Relaxed structures from a DFT study of these cases:
- the reaction Hf(dmae)* + F* + Hdmae(g) → Hf(dmae)2* + HF(g) (dmae = 2-dimethylaminoethoxide) at a top Hf atom (originally bonded to already come out onto the surface, 6.3 Å from its site, and has 6 F) on fluorinated monoclinic HfO2(-111), with 18.3 F per nm²
- the reaction Hf(dmae)2* + 2 F* → Hf vacancy + HfF2(dmae)2(g) (dmae = 2-dimethylaminoethoxide) at a top Hf atom (originally bonded to already come out onto the surface, 6.3 Å from its site, and has 6 F) on fluorinated monoclinic HfO2(-111), with 18.3 F per nm²
- the reaction Hf* + 4 F* → Hf vacancy + HfF4(g) at a top Hf atom (originally bonded to already come out onto the surface, 6.3 Å from its site, and has 6 F) on fluorinated monoclinic HfO2(-111), with 18.3 F per nm²
- the reaction Hf* + 4 F* + 2 Hdmae(g) → Hf vacancy + HfF2(dmae)2(g) + 2 HF(g) (dmae = 2-dimethylaminoethoxide) at a top Hf atom (originally bonded to already come out onto the surface, 6.3 Å from its site, and has 6 F) on fluorinated monoclinic HfO2(-111), with 18.3 F per nm²
- a top Hf atom (originally bonded to already come out onto the surface, 6.3 Å from its site, and has 6 F) carrying 1 dmae (the surface has 1 F fewer; dmae = 2-dimethylaminoethoxide) on fluorinated monoclinic HfO2(-111), with 18.3 F per nm²
- a top Hf atom (originally bonded to already come out onto the surface, 6.3 Å from its site, and has 6 F) carrying 2 dmae (the surface has 2 F fewer; dmae = 2-dimethylaminoethoxide) on fluorinated monoclinic HfO2(-111), with 18.3 F per nm²

They can include metastable forms and reference structures, such as a clean host or a free molecule. Learned potentials proposed many of the starting structures, and made any amorphous part.

A slab (C8F46H20Hf36N2O50), relaxed in r2SCAN+rVV10 with the first 48 atoms held:
162
Lattice="11.8704 0 0 -4.9449 11.0328 0 0 0 30" pbc="T T F"
F 9.338 1.95 6.002
F 3.736 5.632 6
F -1.868 9.308 6
F 6.496 1.331 6.55
F 0.893 5.012 6.549
F 7.156 8.689 6.55
F 2.478 2.904 6.79
F 8.741 6.584 6.793
F 3.136 10.257 6.793
F -0.059 2.375 6.91
F 6.208 6.051 6.912
F 0.603 9.726 6.913
F 7.902 3.656 7.112
F 2.297 7.333 7.113
F -3.308 11.009 7.113
F 10.588 0.273 7.436
F 4.982 3.952 7.436
F -0.624 7.63 7.437
O 4.238 0.622 7.831
Hf 9.644 2.478 7.787
O -1.368 4.301 7.831
Hf 4.039 6.155 7.787
O 4.898 7.978 7.832
Hf -1.566 9.832 7.787
Hf 6.326 0.195 8.047
Hf 0.721 3.875 8.045
Hf 6.986 7.552 8.046
Hf 3.796 2.488 8.232
Hf -1.809 6.166 8.234
Hf 4.457 9.844 8.233
F 8.348 0.873 8.5
F 2.743 4.551 8.499
F -2.862 8.229 8.502
Hf 0.484 0.349 8.714
Hf 6.749 4.027 8.713
Hf 1.143 7.705 8.713
F 1.806 2.053 8.871
O 5.873 2.157 8.941
F 8.072 5.729 8.873
O 0.267 5.835 8.941
F 2.467 9.407 8.875
O 6.533 9.512 8.942
O -0.677 2.062 9.205
O 5.588 5.74 9.205
O -0.017 9.419 9.206
O 8.494 3.226 9.455
O 2.889 6.904 9.455
O -2.716 10.583 9.456
O 3.794 2.909 10.182
O -1.794 6.572 10.181
O 4.484 10.297 10.168
O 6.6 0.195 10.482
O 1.01 3.872 10.522
O 7.267 7.565 10.494
O 0.209 0.256 10.807
O 6.48 3.945 10.813
O 0.88 7.615 10.824
Hf 5.474 1.991 11.103
Hf -0.098 5.66 11.136
Hf 6.155 9.324 11.096
O 4.849 7.784 11.214
O 4.202 0.416 11.254
Hf -0.264 2.309 11.253
O -1.378 4.085 11.299
Hf 5.967 6.001 11.281
Hf 0.365 9.679 11.301
Hf 8.546 3.499 11.509
O 4.022 5.361 11.544
Hf 2.922 7.137 11.497
O -1.578 9.044 11.539
Hf -2.676 10.85 11.502
O 9.663 1.691 11.602
Hf 8.37 0.118 11.708
Hf -2.826 7.46 11.744
Hf 2.777 3.767 11.808
O 1.745 1.833 12.043
O 8.011 5.542 11.995
O 2.427 9.231 11.998
O 7.236 1.901 12.274
O -3.967 9.27 12.329
O 1.643 5.591 12.366
O 4.472 2.822 12.681
O -1.146 6.542 12.668
O 5.085 10.169 12.657
F -0.2 2.597 13.33
O 5.958 6.363 13.322
O 0.426 9.973 13.372
O 8.719 3.664 13.595
O 3.264 7.41 13.583
O -2.297 10.949 13.601
O 8.043 0.03 13.918
O 2.388 3.62 13.933
O -3.248 7.323 13.882
Hf 7.646 5.381 14.072
Hf 2.152 9.159 14.071
O 0.172 0.061 14.246
Hf 1.46 1.66 14.227
F 0.82 7.448 14.329
Hf 7.688 2.118 14.415
O 6.429 3.766 14.458
F -0.027 5.124 14.546
F 6.185 8.726 14.487
Hf -3.527 9.362 14.474
Hf 5.198 10.702 14.624
F 5.661 1.295 14.656
Hf 1.991 5.579 14.689
Hf -1.274 6.825 14.728
F 9.755 1.621 14.811
Hf 4.499 3.32 14.758
O 4.069 5.247 14.898
Hf 4.827 7.07 14.968
O -1.541 8.821 14.951
Hf -0.704 10.654 15.122
F 3.326 1.641 15.239
F 3.925 9.161 15.292
F 9.215 5.474 15.467
F 6.62 6.156 15.693
F 1.174 9.738 15.739
F 0.729 2.267 15.881
F 2.823 7.091 15.933
F -2.841 10.722 15.919
F 7.675 2.067 16.331
F 7.762 8.568 16.302
F 1.791 4.744 16.373
F -0.549 6.805 16.519
F 4.811 3.184 16.644
O 5.729 10.506 16.73
F 5.254 7.768 16.864
H 10.937 1.526 16.972
F -0.522 11.011 16.98
H 9.27 0.967 17.202
C 10.319 0.733 17.39
H 1.019 0.846 17.628
H 6.139 5.322 17.596
H 8.284 6.255 17.589
Hf 6.577 8.918 18.078
H -1.857 7.651 18.438
C 5.965 5.591 18.63
C 1.073 0.703 18.702
C 8.258 6.411 18.668
H 4.927 5.896 18.756
H 1.978 0.149 18.934
C 10.512 0.636 18.883
O -3.52 8.788 18.899
N 6.852 6.702 19.035
C -2.757 7.615 19.06
H 1.093 1.686 19.185
H 6.16 4.71 19.25
H 8.605 5.488 19.15
N 6.828 10.966 19.185
H 9.705 0.072 19.348
H 10.525 1.649 19.305
F 5.116 8.852 19.339
H -2.434 7.54 20.106
C 6.731 6.842 20.502
C 6.949 10.789 20.644
H 5.684 6.987 20.755
H 7.299 7.701 20.852
H -3.993 10.261 20.853
H 7.105 5.935 20.99
H 6.102 10.214 21.012
H 0.045 0.735 21.134

A slab (C8F46H20Hf36N2O50), relaxed in r2SCAN+rVV10 with the first 48 atoms held:
162
Lattice="11.8704 0 0 -4.9449 11.0328 0 0 0 30" pbc="T T F"
F 9.338 1.95 6.002
F 3.736 5.632 6
F -1.868 9.308 6
F 6.496 1.331 6.55
F 0.893 5.012 6.549
F 7.156 8.689 6.55
F 2.478 2.904 6.79
F 8.741 6.584 6.793
F 3.136 10.257 6.793
F -0.059 2.375 6.91
F 6.208 6.051 6.912
F 0.603 9.726 6.913
F 7.902 3.656 7.112
F 2.297 7.333 7.113
F -3.308 11.009 7.113
F 10.588 0.273 7.436
F 4.982 3.952 7.436
F -0.624 7.63 7.437
O 4.238 0.622 7.831
Hf 9.644 2.478 7.787
O -1.368 4.301 7.831
Hf 4.039 6.155 7.787
O 4.898 7.978 7.832
Hf -1.566 9.832 7.787
Hf 6.326 0.195 8.047
Hf 0.721 3.875 8.045
Hf 6.986 7.552 8.046
Hf 3.796 2.488 8.232
Hf -1.809 6.166 8.234
Hf 4.457 9.844 8.233
F 8.348 0.873 8.5
F 2.743 4.551 8.499
F -2.862 8.229 8.502
Hf 0.484 0.349 8.714
Hf 6.749 4.027 8.713
Hf 1.143 7.705 8.713
F 1.806 2.053 8.871
O 5.873 2.157 8.941
F 8.072 5.729 8.873
O 0.267 5.835 8.941
F 2.467 9.407 8.875
O 6.533 9.512 8.942
O -0.677 2.062 9.205
O 5.588 5.74 9.205
O -0.017 9.419 9.206
O 8.494 3.226 9.455
O 2.889 6.904 9.455
O -2.716 10.583 9.456
O 3.797 2.889 10.194
O -1.787 6.599 10.166
O 4.47 10.282 10.168
O 6.601 0.201 10.514
O 1.01 3.865 10.511
O 7.259 7.559 10.471
O 0.212 0.268 10.793
O 6.479 3.93 10.824
O 0.875 7.614 10.82
Hf 5.484 1.996 11.136
Hf -0.102 5.654 11.121
Hf 6.143 9.32 11.072
Hf -0.278 2.311 11.235
O 4.861 7.769 11.235
O 4.204 0.417 11.308
O -1.388 4.088 11.265
Hf 5.972 5.992 11.297
Hf 0.386 9.666 11.305
Hf 8.541 3.496 11.523
O 4.026 5.346 11.538
Hf 2.926 7.134 11.502
Hf -2.677 10.856 11.485
O 9.656 1.688 11.571
O -1.572 9.061 11.587
Hf 8.364 0.111 11.744
Hf -2.845 7.46 11.711
Hf 2.779 3.77 11.805
O 1.747 1.823 12.05
O 8.015 5.558 11.983
O 2.449 9.192 12.014
O 1.64 5.583 12.341
O -3.978 9.294 12.273
O 7.24 1.897 12.353
O -1.192 6.521 12.63
O 5.116 10.17 12.643
O 4.479 2.843 12.717
F -0.176 2.715 13.299
O 5.968 6.291 13.348
O 0.495 9.991 13.351
O 8.681 3.69 13.571
O 3.304 7.352 13.584
O -2.348 10.979 13.735
O 2.391 3.658 13.937
O -3.267 7.35 13.859
O 3.102 11.003 13.89
F 0.757 7.486 14.04
Hf 7.658 5.378 14.096
Hf 2.203 9.086 14.123
Hf 1.416 1.752 14.222
O 0.185 0.104 14.288
Hf -3.537 9.354 14.42
F 9.78 1.641 14.453
Hf 7.701 2.118 14.509
F -0.037 5.153 14.492
F 5.643 1.33 14.631
O 6.439 3.754 14.588
F 6.247 8.727 14.605
Hf 5.2 10.721 14.591
Hf 1.959 5.649 14.653
Hf -1.258 6.893 14.658
Hf 4.475 3.356 14.799
O -1.56 8.892 14.902
Hf -0.627 10.684 14.965
O 4.012 5.274 15.05
Hf 4.876 7.054 15.055
F 3.27 1.64 15.264
F 4.014 9.139 15.295
F 9.285 5.553 15.43
F 6.724 6.243 15.725
F 1.134 9.738 15.733
F 2.461 7.351 15.784
F 0.695 2.234 15.913
F 8.639 3.044 16.19
F 7.561 0.968 16.257
F -3.84 9.513 16.3
F 1.728 4.829 16.35
F -0.359 6.914 16.366
F 9.964 0.223 16.57
F 4.831 3.02 16.656
H -1.196 4.255 16.743
F -0.912 10.814 16.846
F 4.9 7.392 16.935
H 2.827 9.516 17.361
H 8.534 5.108 17.6
Hf 8.898 1.71 17.85
H -0.181 3.249 17.77
C -0.883 4.077 17.767
H 1.196 11.031 17.892
H -0.387 4.977 18.141
H 4.31 9.359 18.323
C 3.239 9.543 18.363
N 9.8 3.756 18.595
C 8.88 4.909 18.609
C 6.475 0.143 18.915
H 5.35 1.982 18.906
O 7.375 2.347 18.869
O 10.416 1.292 19.022
H -2.471 5.795 18.988
H 2.76 8.752 18.951
N 2.981 10.865 18.962
H 8.023 4.675 19.236
C 6.278 1.595 19.336
H 0.968 10.482 19.553
H 0.195 2.315 19.679
C -0.852 2.145 19.954
C 10.227 3.447 19.978
H 6.217 1.693 20.427
H -1.065 4.283 20.394
H 4.487 10.551 20.392
C 3.437 10.831 20.366
H 9.316 3.325 20.569
H 8.27 0.78 20.823
H 2.842 10.101 20.926
H 11.015 1.693 20.955

A slab (C8F46H20Hf36N2O50), relaxed in r2SCAN+rVV10 with the first 48 atoms held:
162
Lattice="11.8704 0 0 -4.9449 11.0328 0 0 0 30" pbc="T T F"
F 9.338 1.95 6.002
F 3.736 5.632 6
F -1.868 9.308 6
F 6.496 1.331 6.55
F 0.893 5.012 6.549
F 7.156 8.689 6.55
F 2.478 2.904 6.79
F 8.741 6.584 6.793
F 3.136 10.257 6.793
F -0.059 2.375 6.91
F 6.208 6.051 6.912
F 0.603 9.726 6.913
F 7.902 3.656 7.112
F 2.297 7.333 7.113
F -3.308 11.009 7.113
F 10.588 0.273 7.436
F 4.982 3.952 7.436
F -0.624 7.63 7.437
O 4.238 0.622 7.831
Hf 9.644 2.478 7.787
O -1.368 4.301 7.831
Hf 4.039 6.155 7.787
O 4.898 7.978 7.832
Hf -1.566 9.832 7.787
Hf 6.326 0.195 8.047
Hf 0.721 3.875 8.045
Hf 6.986 7.552 8.046
Hf 3.796 2.488 8.232
Hf -1.809 6.166 8.234
Hf 4.457 9.844 8.233
F 8.348 0.873 8.5
F 2.743 4.551 8.499
F -2.862 8.229 8.502
Hf 0.484 0.349 8.714
Hf 6.749 4.027 8.713
Hf 1.143 7.705 8.713
F 1.806 2.053 8.871
O 5.873 2.157 8.941
F 8.072 5.729 8.873
O 0.267 5.835 8.941
F 2.467 9.407 8.875
O 6.533 9.512 8.942
O -0.677 2.062 9.205
O 5.588 5.74 9.205
O -0.017 9.419 9.206
O 8.494 3.226 9.455
O 2.889 6.904 9.455
O -2.716 10.583 9.456
O 3.79 2.916 10.19
O -1.783 6.574 10.165
O 4.483 10.312 10.16
O 6.595 0.216 10.476
O 1.005 3.856 10.519
O 7.27 7.559 10.463
O 0.21 0.261 10.801
O 6.479 3.941 10.819
O 0.876 7.61 10.821
Hf 5.471 1.991 11.11
Hf -0.071 5.65 11.111
Hf 6.146 9.329 11.097
O 4.197 0.422 11.245
O 4.865 7.773 11.175
Hf -0.287 2.301 11.252
O -1.378 4.087 11.328
Hf 5.972 6.001 11.285
Hf 0.376 9.685 11.305
Hf 8.53 3.508 11.515
Hf 2.931 7.147 11.516
O -1.566 9.045 11.549
Hf -2.676 10.832 11.493
O 9.642 1.706 11.611
O 4.039 5.354 11.556
Hf 8.359 0.113 11.705
Hf -2.851 7.477 11.681
Hf 2.763 3.789 11.81
O 8.035 5.552 11.983
O 2.409 9.243 11.971
O 1.728 1.82 12.064
O 7.225 1.913 12.307
O 1.668 5.582 12.341
O -3.965 9.259 12.301
O -1.167 6.543 12.61
O 5.08 10.175 12.634
O 4.432 2.817 12.707
F -0.262 2.47 13.347
O 6.01 6.338 13.332
O 0.475 10.055 13.368
O 3.425 7.566 13.51
O 8.624 3.699 13.639
O -2.256 10.968 13.596
O -3.206 7.323 13.817
O 8.043 0.016 13.902
O 2.288 3.567 13.962
F 0.835 7.463 13.961
Hf 7.717 5.493 14.101
Hf 2.199 9.131 14.083
O 0.196 0.001 14.2
Hf 1.457 1.576 14.166
F 6.297 3.816 14.269
F -0.099 4.962 14.28
Hf 7.774 2.06 14.459
Hf -3.53 9.318 14.535
Hf -1.18 6.849 14.572
F 6.189 8.689 14.56
Hf 5.186 10.708 14.629
F 5.684 1.385 14.723
Hf 4.334 3.341 14.734
O 3.9 5.266 14.82
Hf 1.787 5.506 14.863
O -1.458 8.794 14.946
Hf 4.803 7.046 14.994
O 9.662 1.576 15.125
Hf -0.664 10.653 15.081
F 3.256 1.671 15.305
F 3.927 9.204 15.385
F 9.356 5.587 15.459
F 6.584 5.975 15.696
F 1.148 9.652 15.732
F 2.588 7.186 15.757
F 0.489 2.103 15.891
F -2.804 10.723 15.909
F 0.147 6.511 16.075
F 7.563 2.72 16.238
F 8 8.433 16.215
F 1.832 4.463 16.443
F 4.835 3.296 16.57
O 5.779 10.796 16.617
F 4.483 0.047 16.929
F 4.921 7.358 16.883
Hf 10.516 1.936 17.019
O -1.194 3.728 17.606
H 6.223 9.02 17.604
H 1.975 1.563 17.721
C 6.03 10.066 17.829
H -3.77 10.545 17.834
H -1.294 5.743 17.929
H 7.002 6.693 18.008
F 9.102 1.376 18.175
H 8.719 7.013 18.232
H 6.107 4.534 18.386
C -1.295 4.812 18.5
H 5.134 10.134 18.453
C -4.631 10.692 18.48
C 1.44 1.819 18.631
N 8.123 5.03 18.583
C 7.866 6.456 18.624
N 0.121 1.134 18.656
H 1.292 2.897 18.667
H 7.145 3.211 18.911
C 6.957 4.28 19.019
H -0.403 4.823 19.14
C 9.315 4.694 19.34
H -4.421 10.227 19.449
H 2.038 1.499 19.49
H 9.23 3.659 19.683
H 7.672 6.807 19.658
C -0.506 1.4 19.974
H 10.419 0.87 20.052
H -0.692 2.468 20.078
H 6.687 4.496 20.07
H 9.419 5.327 20.243
H 0.172 1.077 20.77

A slab (C8F46H20Hf36N2O50), relaxed in r2SCAN+rVV10 with the first 48 atoms held:
162
Lattice="11.8704 0 0 -4.9449 11.0328 0 0 0 30" pbc="T T F"
F 9.338 1.95 6.002
F 3.736 5.632 6
F -1.868 9.308 6
F 6.496 1.331 6.55
F 0.893 5.012 6.549
F 7.156 8.689 6.55
F 2.478 2.904 6.79
F 8.741 6.584 6.793
F 3.136 10.257 6.793
F -0.059 2.375 6.91
F 6.208 6.051 6.912
F 0.603 9.726 6.913
F 7.902 3.656 7.112
F 2.297 7.333 7.113
F -3.308 11.009 7.113
F 10.588 0.273 7.436
F 4.982 3.952 7.436
F -0.624 7.63 7.437
O 4.238 0.622 7.831
Hf 9.644 2.478 7.787
O -1.368 4.301 7.831
Hf 4.039 6.155 7.787
O 4.898 7.978 7.832
Hf -1.566 9.832 7.787
Hf 6.326 0.195 8.047
Hf 0.721 3.875 8.045
Hf 6.986 7.552 8.046
Hf 3.796 2.488 8.232
Hf -1.809 6.166 8.234
Hf 4.457 9.844 8.233
F 8.348 0.873 8.5
F 2.743 4.551 8.499
F -2.862 8.229 8.502
Hf 0.484 0.349 8.714
Hf 6.749 4.027 8.713
Hf 1.143 7.705 8.713
F 1.806 2.053 8.871
O 5.873 2.157 8.941
F 8.072 5.729 8.873
O 0.267 5.835 8.941
F 2.467 9.407 8.875
O 6.533 9.512 8.942
O -0.677 2.062 9.205
O 5.588 5.74 9.205
O -0.017 9.419 9.206
O 8.494 3.226 9.455
O 2.889 6.904 9.455
O -2.716 10.583 9.456
O 3.79 2.916 10.19
O -1.782 6.575 10.165
O 4.483 10.313 10.161
O 6.595 0.217 10.475
O 1.005 3.857 10.521
O 7.27 7.56 10.462
O 0.21 0.262 10.802
O 6.479 3.942 10.819
O 0.877 7.611 10.822
Hf 5.471 1.991 11.109
Hf -0.071 5.651 11.111
Hf 6.146 9.329 11.096
O 4.197 0.423 11.243
O 4.865 7.773 11.172
Hf -0.286 2.302 11.253
O -1.378 4.088 11.325
Hf 5.972 6.001 11.285
Hf 0.376 9.686 11.305
Hf 8.532 3.509 11.515
Hf 2.932 7.147 11.517
O -1.566 9.046 11.549
Hf -2.676 10.834 11.493
O 9.642 1.707 11.613
O 4.038 5.355 11.557
Hf 8.358 0.113 11.705
Hf -2.85 7.478 11.681
Hf 2.763 3.789 11.811
O 8.035 5.554 11.981
O 2.408 9.245 11.97
O 1.729 1.821 12.065
O 7.225 1.914 12.307
O 1.667 5.583 12.343
O -3.965 9.26 12.299
O -1.167 6.544 12.611
O 5.078 10.173 12.633
O 4.434 2.818 12.707
F -0.259 2.477 13.348
O 6.011 6.341 13.332
O 0.475 10.057 13.368
O 3.423 7.567 13.511
O 8.624 3.702 13.635
O -2.255 10.967 13.595
O -3.205 7.325 13.817
O 8.043 0.017 13.901
O 2.29 3.569 13.963
F 0.835 7.465 13.961
Hf 7.717 5.495 14.1
Hf 2.199 9.133 14.083
O 0.194 0.005 14.191
Hf 1.457 1.576 14.17
F 6.297 3.82 14.268
F -0.097 4.966 14.28
Hf 7.772 2.063 14.455
Hf -3.532 9.322 14.531
Hf -1.18 6.851 14.573
F 6.189 8.693 14.558
Hf 5.185 10.71 14.625
F 5.688 1.389 14.727
Hf 4.335 3.344 14.733
O 3.902 5.269 14.819
Hf 1.789 5.511 14.859
O -1.46 8.799 14.948
Hf 4.804 7.05 14.995
O 9.662 1.58 15.116
Hf -0.664 10.655 15.079
F 3.26 1.672 15.302
F 3.928 9.206 15.383
F 9.358 5.587 15.457
F 6.584 5.981 15.697
F 1.149 9.657 15.732
F 2.589 7.189 15.758
F 0.484 2.108 15.89
F -2.816 10.737 15.903
F 0.145 6.517 16.077
F 7.578 2.734 16.234
F 7.999 8.442 16.213
F 1.832 4.468 16.44
F 4.837 3.295 16.57
O 5.779 10.805 16.614
F 4.474 0.041 16.93
F 4.922 7.363 16.884
Hf 10.505 1.943 17.011
O -1.213 3.737 17.601
H 6.236 9.032 17.599
H 1.958 1.603 17.736
C 6.033 10.076 17.825
H -3.77 10.573 17.833
H -1.29 5.747 17.955
H 7.047 6.792 18.004
F 9.09 1.375 18.163
H 6.075 4.666 18.336
H -3.101 7.054 18.262
H 5.136 10.134 18.447
C -1.316 4.807 18.511
C -4.634 10.71 18.479
C 1.417 1.846 18.645
N 8.106 5.083 18.559
C 7.894 6.516 18.628
N 0.105 1.149 18.659
H 1.258 2.922 18.689
H 7.062 3.293 18.831
C 6.911 4.364 18.967
H -0.437 4.795 19.168
C 9.275 4.694 19.324
H -4.42 10.244 19.447
H 2.013 1.525 19.505
H 9.159 3.65 19.63
H 7.694 6.851 19.667
H 10.399 0.856 20.044
C -0.536 1.403 19.973
H 6.641 4.56 20.022
H -0.742 2.468 20.076
H 9.378 5.294 20.25
H 0.143 1.093 20.773

A molecule (C8F2H20HfN2O2), relaxed in r2SCAN+rVV10:
35
C8F2H20HfN2O2
Hf -0.118 -1.209 0.009
F 0.854 -2.864 0.199
F -0.672 -0.806 1.835
O 0.855 -0.148 -1.367
C 2.164 0.337 -1.303
C 2.882 -0.305 -0.122
N 1.971 -0.329 1.034
C 2.485 -1.198 2.098
C 1.749 1.018 1.568
H 2.709 0.103 -2.225
H 2.16 1.433 -1.209
H 3.823 0.213 0.117
H 3.111 -1.346 -0.363
H 3.43 -0.81 2.501
H 2.637 -2.199 1.701
H 1.747 -1.247 2.898
H 1.029 0.959 2.382
H 2.686 1.453 1.941
H 1.349 1.669 0.792
O -1.587 -2.04 -1.02
C -2.609 -1.397 -1.718
C -2.32 0.1 -1.759
N -1.844 0.537 -0.43
C -1.349 1.914 -0.504
C -2.927 0.461 0.562
H -2.678 -1.774 -2.747
H -3.578 -1.597 -1.242
H -3.202 0.681 -2.069
H -1.507 0.293 -2.461
H -2.144 2.606 -0.812
H -0.53 1.96 -1.221
H -0.988 2.221 0.478
H -2.553 0.804 1.524
H -3.779 1.08 0.253
H -3.253 -0.57 0.68

A molecule (C8F2H20HfN2O2), relaxed in r2SCAN+rVV10:
35
C8F2H20HfN2O2
Hf -0.519 -0.441 0.525
F -2.336 -1.153 0.425
F -0.391 -1.168 2.335
O -0.944 1.254 -0.45
C -0.504 2.54 -0.143
C 0.67 2.429 0.821
N 0.366 1.378 1.81
C -0.701 1.801 2.731
C 1.569 1.023 2.576
H -0.179 3.074 -1.046
H -1.319 3.133 0.297
H 1.556 2.096 0.276
H 0.9 3.383 1.317
H -1.618 2 2.177
H -0.887 0.996 3.439
H -0.411 2.71 3.273
H 2.334 0.667 1.887
H 1.943 1.89 3.134
H 1.32 0.219 3.265
O 1.364 -0.893 0.023
C 1.816 -1.423 -1.184
C 0.717 -1.25 -2.225
N -0.579 -1.559 -1.595
C -1.691 -1.127 -2.454
C -0.705 -2.998 -1.307
H 2.723 -0.909 -1.528
H 2.081 -2.483 -1.066
H 0.881 -1.87 -3.118
H 0.671 -0.202 -2.531
H -1.667 -1.657 -3.413
H -1.611 -0.054 -2.62
H -2.628 -1.332 -1.941
H -1.675 -3.175 -0.847
H -0.62 -3.588 -2.228
H 0.076 -3.312 -0.615
